Relaxed surfaces of Zr4TaAl3 (I4/mcm)

Miller indices refer to the conventional cell with roughly a = 10.8 Å, c = 5.3 Å. A slab's termination, or an adsorbate's site, needn't be the most stable one. Unless it was free, the lattice is the bulk crystal's, which may come from another functional.

A (110) slab (12 Al, 4 Ta and 16 Zr atoms), relaxed in PBEsol with the first 11 atoms held:
32
Lattice="5.3022 0 0 2.6511 7.6308 0 0 0 28.7653" pbc="T T F"
Zr 2.651 2.319 12.402
Zr 2.651 5.312 12.402
Al 5.302 3.815 12.715
Zr 5.302 1.087 13.634
Zr 5.302 6.544 13.634
Al 2.651 1.4 15.131
Ta 1.326 3.815 15.131
Ta 3.977 3.815 15.131
Al 2.651 6.231 15.131
Zr 5.302 1.087 16.627
Zr 5.302 6.544 16.627
Al 5.302 1.367 7.456
Al 5.302 6.263 7.456
Ta 4.026 3.815 7.761
Ta 6.579 3.815 7.761
Zr 2.651 1.121 8.838
Zr 2.651 6.51 8.838
Al 2.651 3.815 10.008
Zr 5.302 2.321 10.173
Zr 5.302 5.309 10.173
Al 1.326 0 11.254
Al 3.977 0 11.254
Al 5.302 3.815 17.601
Zr 2.651 2.33 17.896
Zr 2.651 5.301 17.896
Al 1.326 0 18.877
Al 3.977 0 18.877
Zr 5.302 2.22 20.045
Zr 5.302 5.411 20.045
Al 2.651 3.815 20.521
Zr 2.651 0.932 21.148
Zr 2.651 6.699 21.148

A (110) slab (24 Al, 8 Ta and 32 Zr atoms), relaxed in PBEsol:
64
Lattice="5.3022 0 0 0 15.2617 0 0 0 30.2617" pbc="T T F"
Al 1.326 0 7.532
Al 3.977 0 7.532
Zr 2.651 2.406 8.692
Al 0 3.871 8.718
Al 2.651 11.391 8.718
Zr 0 12.856 8.692
Zr 2.651 5.379 8.801
Zr 0 9.883 8.801
Zr 0 1.138 9.85
Zr 0 6.532 9.918
Zr 2.651 8.73 9.918
Zr 2.651 14.124 9.85
Ta 1.331 3.829 11.192
Ta 3.971 3.829 11.192
Ta 1.32 11.433 11.192
Ta 3.982 11.433 11.192
Al 2.651 1.404 11.329
Al 0 13.858 11.329
Al 2.651 6.233 11.431
Al 0 9.028 11.431
Zr 0 1.115 12.778
Zr 2.651 14.147 12.778
Zr 0 6.569 12.873
Zr 2.651 8.693 12.873
Al 0 3.832 13.657
Al 2.651 11.429 13.657
Zr 2.651 2.336 14.064
Zr 2.651 5.308 14.132
Zr 0 9.954 14.132
Zr 0 12.925 14.064
Al 1.326 0 15.079
Al 3.977 0 15.079
Al 1.326 7.631 15.182
Al 3.977 7.631 15.182
Zr 0 2.323 16.129
Zr 2.651 12.938 16.129
Zr 0 5.295 16.198
Zr 2.651 9.967 16.198
Al 2.651 3.799 16.605
Al 0 11.463 16.605
Zr 2.651 1.062 17.388
Zr 0 14.2 17.388
Zr 2.651 6.516 17.484
Zr 0 8.746 17.484
Al 0 1.397 18.831
Al 2.651 13.864 18.831
Al 0 6.227 18.932
Al 2.651 9.035 18.932
Ta 1.32 3.802 19.07
Ta 3.982 3.802 19.07
Ta 1.331 11.46 19.07
Ta 3.971 11.46 19.07
Zr 2.651 1.099 20.344
Zr 0 14.163 20.344
Zr 2.651 6.493 20.411
Zr 0 8.768 20.411
Zr 0 2.252 21.461
Al 2.651 3.76 21.543
Al 0 11.502 21.543
Zr 2.651 13.01 21.461
Zr 0 5.225 21.57
Zr 2.651 10.037 21.57
Al 1.326 7.631 22.73
Al 3.977 7.631 22.73

A (211) slab (18 Al, 6 Ta and 24 Zr atoms), relaxed in PBEsol:
48
Lattice="8.0783 0 0 -2.6101 10.7085 0 0 0 25.2671" pbc="T T F"
Zr 5.431 4.04 7.765
Zr -0.036 9.241 7.764
Zr 5.066 7.377 7.939
Al -0.42 6.274 8.037
Ta 4.856 0.807 8.501
Al 2.155 1.342 8.527
Al 2.716 8.958 8.943
Zr 5.324 10.364 8.967
Al 3.525 5.461 9.219
Zr 1.035 4.028 9.263
Al 6.773 2.4 9.629
Ta 4.037 2.746 9.987
Al -1.277 8.052 9.96
Zr 6.197 5.277 10.301
Zr 1.302 6.886 10.366
Zr 0.49 10.218 10.543
Zr 4.167 7.659 11.068
Zr 5.915 0.256 11.278
Zr 1.004 1.943 11.282
Ta 3.123 4.473 11.746
Al -2.152 9.837 11.738
Al 0.413 4.815 12.112
Zr 6.176 3.177 12.533
Al 3.607 1.86 12.563
Zr -0.708 7.531 12.734
Al 1.861 8.849 12.704
Al 5.056 5.894 13.155
Al 7.62 0.872 13.529
Ta 2.345 6.236 13.521
Zr 4.465 8.765 13.985
Zr -0.447 10.452 13.989
Zr 1.301 3.049 14.199
Zr 4.978 0.491 14.724
Zr 4.166 3.822 14.901
Zr -0.729 5.432 14.967
Al 6.745 2.657 15.307
Ta 1.431 7.962 15.28
Al -1.304 8.309 15.638
Al 1.943 5.247 16.049
Zr 4.433 6.68 16.004
Zr 0.144 0.345 16.3
Al 2.752 1.75 16.324
Al 3.313 9.366 16.74
Ta 0.612 9.901 16.766
Al 5.888 4.435 17.23
Zr 0.402 3.332 17.328
Zr 5.504 1.467 17.503
Zr 0.037 6.668 17.503

A (101) slab (18 Al, 6 Ta and 24 Zr atoms), relaxed in PBEsol:
48
Lattice="8.0783 0 0 0.87 8.0313 0 0 0 28.5079" pbc="T T F"
Zr 1.465 4.699 7.794
Al 6.191 0.667 7.985
Al 2.132 1.962 8.183
Zr 4.838 3.203 8.406
Ta 6.823 6.026 8.499
Zr 1.558 7.437 8.523
Al 3.932 5.86 8.718
Zr 7.624 2.924 9.128
Zr 3.888 0.337 9.721
Al 8.526 5.311 10.416
Zr 2.795 3.623 10.469
Al 1.266 1.18 10.646
Ta 5.791 5.144 10.675
Zr 7.606 7.957 10.798
Al 5.351 2.435 11.159
Zr 2.809 6.539 11.449
Zr 7.925 3.06 12.322
Al 5.352 7.098 12.629
Zr 3.035 1.575 12.891
Al 0.418 0.366 13.048
Ta 4.918 4.398 13.073
Zr 7.903 5.918 13.266
Al 2.213 4.276 13.442
Zr 5.874 1.271 13.913
Zr 3.075 6.76 14.595
Al 6.736 3.755 15.066
Zr 1.045 2.113 15.241
Ta 4.031 3.633 15.435
Al 8.53 7.665 15.46
Zr 5.913 6.456 15.616
Al 3.596 0.934 15.879
Zr 1.023 4.971 16.186
Zr 6.139 1.492 17.059
Al 3.597 5.596 17.349
Zr 1.342 0.074 17.709
Ta 3.157 2.887 17.833
Al 7.682 6.851 17.862
Zr 6.153 4.409 18.039
Al 0.423 2.721 18.092
Zr 5.06 7.695 18.787
Zr 1.325 5.107 19.38
Al 5.017 2.171 19.789
Zr 7.39 0.594 19.984
Ta 2.126 2.005 20.009
Zr 4.11 4.829 20.102
Al 6.816 6.069 20.325
Al 2.757 7.364 20.523
Zr 7.483 3.332 20.714

A (100) slab (12 Al, 4 Ta and 16 Zr atoms), relaxed in PBEsol with the first 14 atoms held:
32
Lattice="5.3022 0 0 0 10.7916 0 0 0 25.0918" pbc="T T F"
Ta 1.326 0 10.488
Ta 3.977 0 10.488
Al 1.326 5.396 10.488
Al 3.977 5.396 10.488
Zr 0 2.988 11.359
Zr 2.651 7.804 11.359
Al 2.651 1.708 12.196
Al 0 9.083 12.196
Zr 2.651 4.524 12.896
Zr 0 6.267 12.896
Zr 0 0.871 13.475
Zr 2.651 9.92 13.475
Al 0 3.688 14.175
Al 2.651 7.104 14.175
Zr 2.651 0.891 7.809
Zr 0 9.9 7.809
Zr 0 4.53 8.22
Zr 2.651 6.261 8.22
Al 0 1.746 8.742
Al 2.651 9.046 8.742
Zr 2.651 3.054 9.584
Zr 0 7.738 9.584
Zr 2.651 2.394 15.018
Zr 0 8.397 15.018
Ta 1.326 5.396 15.749
Ta 3.977 5.396 15.749
Al 1.326 0 15.999
Al 3.977 0 15.999
Zr 0 2.671 16.785
Zr 2.651 8.12 16.785
Al 2.651 3.746 17.484
Al 0 7.046 17.484

A (411) slab (30 Al, 10 Ta and 40 Zr atoms), relaxed in PBEsol:
80
Lattice="11.022 0 0 1.4571 11.9352 0 0 0 25.8517" pbc="T T F"
Al 8.096 6.805 7.569
Zr 3.45 8.601 7.689
Al 11.677 9.578 7.762
Ta 7.498 0.731 8.002
Zr 5.413 5.489 8.054
Zr 6.127 11.418 8.124
Al 10.027 1.763 8.198
Al 2.958 1.926 8.293
Zr 8.181 4.093 8.303
Zr 0.83 4.046 8.399
Zr 2.691 11.544 8.376
Zr 8.742 9.585 8.534
Al 6.181 8.412 8.604
Al 2.588 6.216 8.708
Zr 10.724 6.927 8.937
Ta 5.653 2.343 9.071
Zr 10.845 11.359 9.872
Ta 3.642 3.923 10.044
Al 4.39 9.879 9.957
Al 6.424 0.084 10.282
Zr 1.764 8.623 10.307
Zr 7.951 6.862 10.4
Zr 0.756 2.079 10.458
Al 9.966 4.646 10.535
Zr 8.288 2.255 10.618
Al 6.249 4.53 10.561
Zr 4.564 7.072 10.583
Zr 3.536 0.575 10.794
Ta 1.588 5.267 11.086
Al 9.833 8.928 11.063
Al 2.427 11.241 11.185
Zr 6.893 9.581 11.313
Zr 5.54 2.257 12.212
Ta 10.749 6.663 12.3
Al 10.072 0.711 12.358
Al 2.609 3.045 12.448
Zr 7.944 4.956 12.841
Al 2.404 7.332 12.821
Zr 8.993 11.278 12.795
Zr 4.156 9.614 12.858
Zr 4.497 5.144 12.993
Al 6.249 7.426 13.031
Zr 11.731 9.802 13.011
Zr 10.682 3.48 13.057
Al 6.044 11.713 13.404
Al 8.146 2.111 13.494
Zr 1.656 0.565 13.64
Ta 8.926 8.095 13.551
Zr 1.76 5.177 14.539
Al 6.226 3.517 14.667
Al 9.843 5.83 14.789
Ta 7.065 9.491 14.766
Zr 3.66 2.247 15.058
Zr 9.93 0.567 15.233
Zr 4.089 7.686 15.268
Al 9.709 10.112 15.316
Al 2.404 10.228 15.29
Zr 6.44 0.743 15.394
Zr 6.889 6.135 15.545
Zr 11.724 7.896 15.451
Al 0.772 2.739 15.57
Ta 5.011 10.835 15.808
Al 4.263 4.879 15.895
Zr 8.83 3.399 15.979
Ta 1.543 0.479 16.781
Zr 8.951 7.831 16.915
Al 6.065 8.542 17.144
Al 2.472 6.346 17.248
Zr 10.934 5.173 17.318
Zr 5.962 3.214 17.475
Zr 7.823 10.712 17.453
Zr 11.494 10.665 17.549
Al 4.238 0.897 17.558
Al 8.191 1.06 17.654
Zr 2.526 3.34 17.728
Ta 10.72 2.092 17.85
Zr 3.24 9.268 17.798
Al 7.999 5.18 18.089
Zr 5.203 6.157 18.162
Al 11.579 7.953 18.283

A (321) slab (24 Al, 8 Ta and 32 Zr atoms), relaxed in PBEsol:
64
Lattice="8.0783 0 0 3.7281 14.6633 0 0 0 24.3389" pbc="T T F"
Al 6.722 7.054 7.539
Al 3.635 4.585 7.607
Zr 6.382 12.133 7.792
Al 2.073 0.413 7.89
Zr 8.446 9.35 7.935
Ta 8.457 14.495 7.967
Zr 1.205 3.271 8.078
Zr 9.328 6.164 8.386
Zr 3.268 10.359 8.4
Al 6.741 1.678 8.587
Zr 3.57 13.487 8.743
Zr 6.242 4.569 8.769
Al 5.865 9.336 8.768
Zr 4.084 7.062 8.882
Al 9.047 12.107 8.913
Ta 4.016 2.073 8.993
Al 9.964 8.597 10.103
Al 5.079 11.492 10.196
Ta 3.154 4.152 10.296
Zr 7.393 7.376 10.342
Zr 6.805 13.769 10.269
Zr 0.959 1.575 10.379
Al 8.497 4.55 10.579
Zr 9.652 14.595 10.734
Zr 7.655 10.413 10.847
Zr 6.147 3.07 11.331
Al 5.045 5.902 11.309
Zr 4.462 8.894 11.279
Zr 10.53 11.329 11.307
Ta 2.306 6.305 11.528
Al 4.195 13.61 11.528
Al 3.558 1.782 11.699
Al 8.249 12.881 12.64
Al 7.611 1.054 12.811
Ta 9.501 8.358 12.811
Zr 1.276 3.334 13.032
Al 6.762 8.761 13.03
Zr 5.659 11.594 13.008
Zr 7.344 5.77 13.06
Zr 4.151 4.25 13.491
Zr 2.154 0.069 13.605
Al 3.309 10.114 13.76
Zr 4.413 7.287 13.997
Ta 8.653 10.511 14.043
Zr 10.848 13.089 13.959
Zr 5.001 0.894 14.069
Al 6.727 3.172 14.143
Al 1.843 6.066 14.236
Ta 7.791 12.59 15.346
Al 2.76 2.556 15.426
Zr 7.722 7.601 15.457
Zr 8.237 1.177 15.596
Al 5.941 5.327 15.571
Zr 5.565 10.094 15.57
Al 5.065 12.985 15.752
Zr 8.538 4.304 15.939
Zr 2.478 8.499 15.953
Zr 10.601 11.392 16.261
Ta 3.349 0.168 16.372
Zr 3.36 5.313 16.404
Al 9.733 14.251 16.449
Zr 5.424 2.531 16.547
Al 8.171 10.078 16.732
Al 5.085 7.609 16.8

A (210) slab (30 Al, 10 Ta and 40 Zr atoms), relaxed in PBEsol:
80
Lattice="5.3022 0 0 0 24.1309 0 0 0 26.1803" pbc="T T F"
Al 0 19.167 7.544
Zr 2.651 10.394 7.755
Zr 2.651 13.659 7.792
Al 0 0.64 8.104
Al 0 8.865 8.149
Zr 2.651 2.289 8.153
Al 1.337 4.891 8.152
Al 3.965 4.891 8.152
Zr 0 21.885 8.296
Zr 0 11.719 8.413
Zr 2.651 7.537 8.509
Ta 1.314 16.979 8.575
Ta 3.988 16.979 8.575
Zr 2.651 19.928 8.732
Al 0 14.599 8.943
Zr 2.651 23.496 9.008
Zr 0 2.997 9.9
Zr 0 6.616 9.993
Al 2.651 11.996 9.983
Zr 0 19.187 10.424
Ta 1.333 9.61 10.531
Ta 3.969 9.61 10.531
Zr 2.651 14.833 10.469
Zr 2.651 4.41 10.725
Al 2.651 17.78 10.714
Al 2.651 1.564 10.824
Al 1.335 21.682 10.768
Al 3.968 21.682 10.768
Zr 0 0.122 11.02
Zr 0 12.76 11.209
Al 2.651 7.3 11.308
Zr 0 16.374 11.353
Al 0 4.702 12.26
Zr 2.651 19.899 12.641
Zr 2.651 23.475 12.608
Zr 2.651 11.947 12.749
Zr 0 7.543 12.859
Al 0 10.422 12.867
Ta 1.333 2.413 13.09
Ta 3.969 2.413 13.09
Al 1.332 14.479 13.09
Al 3.97 14.479 13.09
Al 0 18.535 13.314
Zr 0 21.414 13.321
Zr 2.651 17.01 13.431
Zr 2.651 9.058 13.539
Zr 2.651 5.482 13.572
Al 0 0.124 13.92
Zr 0 12.583 14.827
Al 2.651 21.657 14.872
Zr 0 16.197 14.971
Zr 0 4.704 15.16
Al 2.651 3.263 15.356
Al 1.335 7.275 15.412
Al 3.968 7.275 15.412
Zr 2.651 0.416 15.455
Al 2.651 11.177 15.466
Ta 1.333 19.347 15.649
Ta 3.969 19.347 15.649
Zr 2.651 14.124 15.711
Zr 0 9.77 15.756
Al 2.651 16.961 16.197
Zr 0 22.342 16.188
Zr 0 1.829 16.281
Zr 2.651 5.461 17.172
Al 0 14.358 17.237
Zr 2.651 9.029 17.448
Ta 1.314 11.978 17.605
Ta 3.988 11.978 17.605
Zr 2.651 21.42 17.671
Zr 0 17.238 17.767
Zr 0 7.072 17.884
Zr 2.651 2.537 18.027
Al 0 20.092 18.031
Al 1.337 24.067 18.029
Al 3.965 24.067 18.029
Al 0 4.186 18.076
Zr 2.651 15.298 18.389
Zr 2.651 18.563 18.426
Al 0 9.79 18.636

A (111) slab (30 Al, 10 Ta and 40 Zr atoms), relaxed in PBEsol:
80
Lattice="12.0238 0 0 -2.3381 11.7943 0 0 0 25.8857" pbc="T T F"
Al 8.461 0.882 7.724
Al 4.383 1.333 8.345
Zr 10.999 2.123 8.424
Al 5.324 5.415 8.399
Zr 8.241 6.271 8.392
Zr 9.978 8.344 8.405
Al -1.765 11.384 8.431
Zr 2.575 6.564 8.463
Ta 4.127 11.164 8.694
Al 1.584 3.705 8.881
Ta -0.489 5.371 8.875
Zr 6.776 2.862 8.953
Zr 5.528 8.251 9.023
Zr 1.046 10.504 8.963
Zr 7.537 10.578 9.053
Al 9.299 4.013 9.763
Al 0.372 7.816 9.801
Zr 2.171 1.189 10.246
Zr 4.123 3.514 10.246
Al 8.032 8.171 10.536
Zr 8.724 1.305 10.585
Zr 2.935 8.912 10.572
Ta 5.423 0.49 10.73
Al 11.444 0.498 10.699
Al 4.24 6.355 10.718
Ta 10.218 6.418 10.788
Zr 6.958 5.505 10.853
Zr -1.579 9.766 10.862
Al 5.245 10.522 11.034
Zr -0.381 3.317 11.172
Zr 1.506 5.643 11.192
Al 6.394 2.825 11.886
Al 0.955 10.857 11.876
Zr 5.79 8.07 12.464
Zr 7.741 10.456 12.458
Al 2.167 3.168 12.602
Zr 8.863 4.004 12.752
Zr 0.288 8.202 12.774
Ta 4.273 1.415 12.903
Al 10.302 1.485 12.941
Al 3.057 7.292 12.944
Ta 9.087 7.363 12.982
Zr 1.048 0.575 13.112
Zr 4.497 4.773 13.134
Al -0.831 5.609 13.284
Zr 7.57 0.707 13.422
Zr 3.28 10.115 13.427
Al 6.965 5.953 14
Al 10.067 9.715 14.01
Zr -0.17 3.135 14.694
Zr 1.717 5.461 14.714
Al 5.777 10.05 14.851
Zr 6.402 3.272 15.033
Zr 0.576 10.805 15.024
Ta 3.142 2.359 15.097
Al 9.12 2.422 15.168
Al 1.915 8.28 15.186
Ta 7.936 8.288 15.156
Al 5.328 0.607 15.349
Zr 4.636 7.472 15.301
Zr 8.086 11.66 15.314
Zr 9.237 5.263 15.639
Zr -0.836 7.589 15.639
Al 0.964 0.961 16.085
Al 4.06 4.764 16.122
Zr 3.485 9.994 16.833
Zr 7.831 0.527 16.862
Zr 6.584 5.916 16.933
Zr 9.976 10.068 16.922
Ta 1.825 3.406 17.011
Al -0.249 5.072 17.005
Ta 6.894 9.408 17.192
Zr 10.784 2.213 17.422
Zr 3.382 0.434 17.481
Zr 5.118 2.506 17.494
Al 8.036 3.362 17.487
Zr 2.361 6.655 17.461
Al 8.976 7.445 17.54
Al 0.762 9.188 17.454
Al 4.898 7.895 18.162

A (310) slab (18 Al, 6 Ta and 24 Zr atoms), relaxed in PBEsol with the first 19 atoms held:
48
Lattice="5.3022 0 0 2.6511 17.0631 0 0 0 25.0665" pbc="T T F"
Zr 5.302 6.89 10.515
Al 5.302 9.783 10.741
Al 5.302 4.039 10.913
Zr 2.651 2.56 11.302
Al 1.326 0 11.367
Al 3.977 0 11.367
Zr 5.302 14.503 11.432
Al 2.651 13.025 11.822
Al 2.651 7.28 11.993
Zr 2.651 10.173 12.22
Zr 5.302 11.826 12.771
Zr 5.302 2.009 12.955
Ta 1.326 5.119 13.073
Ta 3.977 5.119 13.073
Zr 5.302 8.229 13.192
Zr 2.651 15.475 13.376
Zr 2.651 0.065 13.927
Al 2.651 2.958 14.154
Al 5.302 14.276 14.325
Al 2.651 10.998 7.615
Al 1.302 7.057 7.879
Al 4 7.057 7.879
Zr 5.302 9.782 7.917
Zr 5.302 4.437 8.186
Al 2.651 2.743 8.357
Al 5.302 14.092 8.604
Zr 5.302 16.917 8.898
Zr 5.302 1.608 9.427
Zr 2.651 8.923 9.517
Zr 2.651 15.034 9.627
Zr 2.651 5.344 9.815
Ta 3.999 11.941 9.798
Ta 6.606 11.941 9.798
Al 3.979 10.297 14.756
Al 6.626 10.297 14.756
Zr 2.651 12.845 14.786
Zr 2.651 7.717 14.888
Al 5.302 6.229 15.277
Al 5.302 0.515 15.465
Zr 5.302 3.42 15.576
Zr 2.651 4.97 16.022
Ta 3.972 15.343 16.306
Ta 6.632 15.343 16.306
Zr 2.651 1.513 16.5
Zr 5.302 12.308 16.524
Zr 5.302 8.704 16.609
Zr 2.651 10.509 17.192
Al 2.651 13.288 17.601

A (301) slab (24 Al, 8 Ta and 32 Zr atoms), relaxed in PBEsol with the first 24 atoms held:
64
Lattice="10.7916 0 0 5.3958 9.6109 0 0 0 26.6904" pbc="T T F"
Al 7.104 7.293 11.169
Al 9.083 3.988 11.319
Zr 9.92 6.901 11.748
Zr 2.988 0.346 11.965
Al 5.396 1.932 11.988
Ta 10.792 1.932 11.988
Zr 2.988 3.519 12.011
Zr 4.524 6.575 12.228
Al 14.479 9.487 12.658
Al 12.5 6.182 12.807
Zr 11.663 9.094 13.237
Zr 7.804 2.54 13.454
Al 5.396 4.126 13.477
Ta 10.792 4.126 13.477
Zr 7.804 5.712 13.5
Zr 6.267 8.769 13.716
Al 1.708 2.07 14.146
Al 9.083 8.376 14.296
Zr 4.524 1.677 14.725
Zr 2.988 4.734 14.942
Al 5.396 6.32 14.965
Ta 10.792 6.32 14.965
Zr 13.779 7.906 14.988
Zr 9.92 1.352 15.205
Al 10.902 4.935 7.482
Zr 13.469 6.525 7.624
Zr 2.539 3.54 7.676
Ta 5.204 4.816 7.834
Zr 6.507 0.101 7.984
Al 7.207 2.989 8.208
Al 14.612 9.254 8.36
Zr 10.041 2.48 8.867
Al 10.719 7.226 8.85
Zr 8.442 5.569 8.985
Zr 8.182 8.89 9.012
Ta 5.311 7.043 9.2
Zr 4.586 2.224 9.284
Al 3.593 5.125 9.849
Al 1.81 1.875 9.895
Zr 11.577 4.745 10.218
Zr 13.146 7.786 10.389
Zr 7.795 1.324 10.483
Al 10.721 9.335 10.481
Ta 5.474 9.351 10.551
Zr 6.24 4.442 10.704
Al 9.039 4.247 15.586
Al 7.158 0.967 15.7
Zr 6.242 3.842 16.19
Ta 10.902 8.564 16.336
Zr 7.757 6.96 16.415
Al 5.33 8.544 16.466
Zr 2.343 0.565 16.679
Zr 11.545 3.58 16.707
Al 12.54 6.376 17.092
Al 3.621 3.152 17.22
Ta 5.483 1.247 17.693
Zr 4.522 6.085 17.655
Zr 8.399 2.646 17.864
Zr 9.857 5.711 17.932
Zr 13.528 9.071 17.906
Al 10.692 1.067 18.085
Al 9.326 8.562 18.498
Al 7.052 5.212 18.654
Zr 6.57 8.163 18.895

A (001) slab (24 Al, 8 Ta and 32 Zr atoms), relaxed in PBEsol:
64
Lattice="10.7916 0 0 0 10.7916 0 0 0 25.6044" pbc="T T F"
Al 5.396 5.396 7.572
Ta 0 5.396 7.734
Al 7.066 1.769 8.815
Al 3.725 9.023 8.815
Zr 4.483 3.039 8.92
Al 1.75 3.687 8.874
Zr 7.85 4.556 8.902
Zr 2.942 6.235 8.902
Al 9.042 7.104 8.874
Zr 6.308 7.752 8.92
Zr 2.484 0.924 9.022
Zr 9.929 2.588 8.999
Zr 0.863 8.203 8.999
Zr 8.308 9.868 9.022
Al 0 0 9.951
Ta 5.396 0 10.071
Ta 0 5.396 10.201
Al 5.396 5.396 10.186
Zr 8.383 0.839 11.317
Zr 2.409 9.952 11.317
Zr 0.844 2.382 11.407
Zr 9.947 8.41 11.407
Al 3.711 1.707 11.502
Zr 6.236 2.99 11.482
Zr 3.035 4.493 11.527
Zr 7.757 6.298 11.527
Zr 4.556 7.801 11.482
Al 7.081 9.085 11.502
Al 9.026 3.697 11.56
Al 1.766 7.095 11.56
Al 0 0 12.732
Ta 5.396 0 12.746
Ta 0 5.396 12.858
Al 5.396 5.396 12.873
Al 7.162 1.699 14.044
Al 3.63 9.093 14.044
Zr 2.361 0.902 14.078
Zr 9.951 2.406 14.122
Al 1.685 3.689 14.103
Al 9.107 7.102 14.103
Zr 0.84 8.386 14.122
Zr 8.43 9.889 14.078
Zr 4.552 3.014 14.198
Zr 6.24 7.777 14.198
Zr 7.805 4.557 14.288
Zr 2.987 6.235 14.288
Al 0 0 15.418
Ta 5.396 0 15.403
Ta 0 5.396 15.533
Al 5.396 5.396 15.654
Zr 6.258 2.807 16.605
Zr 2.912 4.472 16.583
Zr 7.88 6.32 16.583
Zr 4.533 7.984 16.605
Zr 8.338 0.84 16.703
Al 3.646 1.709 16.731
Zr 0.913 2.357 16.684
Zr 9.879 8.435 16.684
Al 7.145 9.083 16.731
Zr 2.454 9.952 16.703
Al 9.121 3.627 16.79
Al 1.671 7.164 16.79
Ta 5.396 0 17.871
Al 0 0 18.033

A (112) slab (30 Al, 10 Ta and 40 Zr atoms), relaxed in PBEsol:
80
Lattice="8.0783 0 0 0 15.2617 0 0 0 27.5213" pbc="T T F"
Al 1.073 15.07 7.447
Al 5.228 6.087 7.688
Zr 6.328 8.732 8.19
Zr 6.445 14.359 8.18
Al 7.654 11.593 8.344
Zr 7.893 2.182 8.428
Zr 7.843 5.155 8.597
Ta 5.135 3.633 8.825
Ta 5.058 11.402 9.033
Al 2.225 3.748 9.12
Zr 2.003 12.908 9.159
Zr 1.952 10.067 9.26
Zr 3.028 0.991 9.357
Zr 3.039 6.533 9.477
Al 0.431 7.679 9.77
Al 0.426 15.187 9.981
Al 4.438 8.969 10.215
Al 4.464 13.891 10.187
Zr 5.87 1.095 10.53
Zr 5.932 6.492 10.458
Zr 7.039 9.929 10.835
Al 6.788 3.791 10.901
Zr 7.002 12.945 10.922
Ta 4.065 3.845 11.174
Ta 4 11.44 11.343
Zr 1.039 2.267 11.517
Zr 1.066 5.369 11.49
Al 1.286 11.476 11.753
Zr 2.111 8.707 11.936
Zr 2.167 14.21 12.014
Al 3.595 1.386 12.428
Al 3.622 6.265 12.44
Al 7.601 7.632 12.488
Al 7.623 15.25 12.511
Zr 4.982 8.727 13.114
Zr 4.996 14.155 13.103
Zr 6.152 2.296 13.395
Zr 6.146 5.328 13.417
Al 5.889 11.433 13.403
Ta 3.174 3.816 13.67
Ta 3.164 11.446 13.851
Al 0.449 3.828 14.118
Zr 0.193 9.934 14.104
Zr 0.186 12.966 14.127
Zr 1.342 1.106 14.418
Zr 1.356 6.535 14.407
Al 6.793 0.012 15.01
Al 6.815 7.629 15.034
Al 2.716 8.997 15.082
Al 2.743 13.876 15.093
Zr 4.171 1.052 15.508
Zr 4.227 6.555 15.585
Al 5.053 3.785 15.768
Zr 5.272 9.893 16.031
Zr 5.299 12.994 16.004
Ta 2.338 3.821 16.179
Ta 2.274 11.416 16.348
Zr 7.414 2.317 16.599
Al 7.629 11.47 16.62
Zr 7.378 5.333 16.686
Zr 0.469 14.167 16.992
Zr 0.406 8.769 17.063
Al 1.874 1.371 17.334
Al 1.9 6.293 17.307
Al 5.912 0.075 17.54
Al 5.907 7.583 17.751
Zr 3.299 8.729 18.044
Zr 3.311 14.271 18.165
Zr 4.386 5.195 18.262
Zr 4.336 2.354 18.362
Al 4.113 11.513 18.401
Ta 1.28 3.86 18.488
Ta 1.203 11.629 18.697
Zr 6.573 10.107 18.925
Zr 6.523 13.08 19.093
Al 6.763 3.669 19.177
Zr 7.972 0.903 19.341
Zr 0.011 6.53 19.332
Al 1.11 9.175 19.833
Al 5.266 0.192 20.074
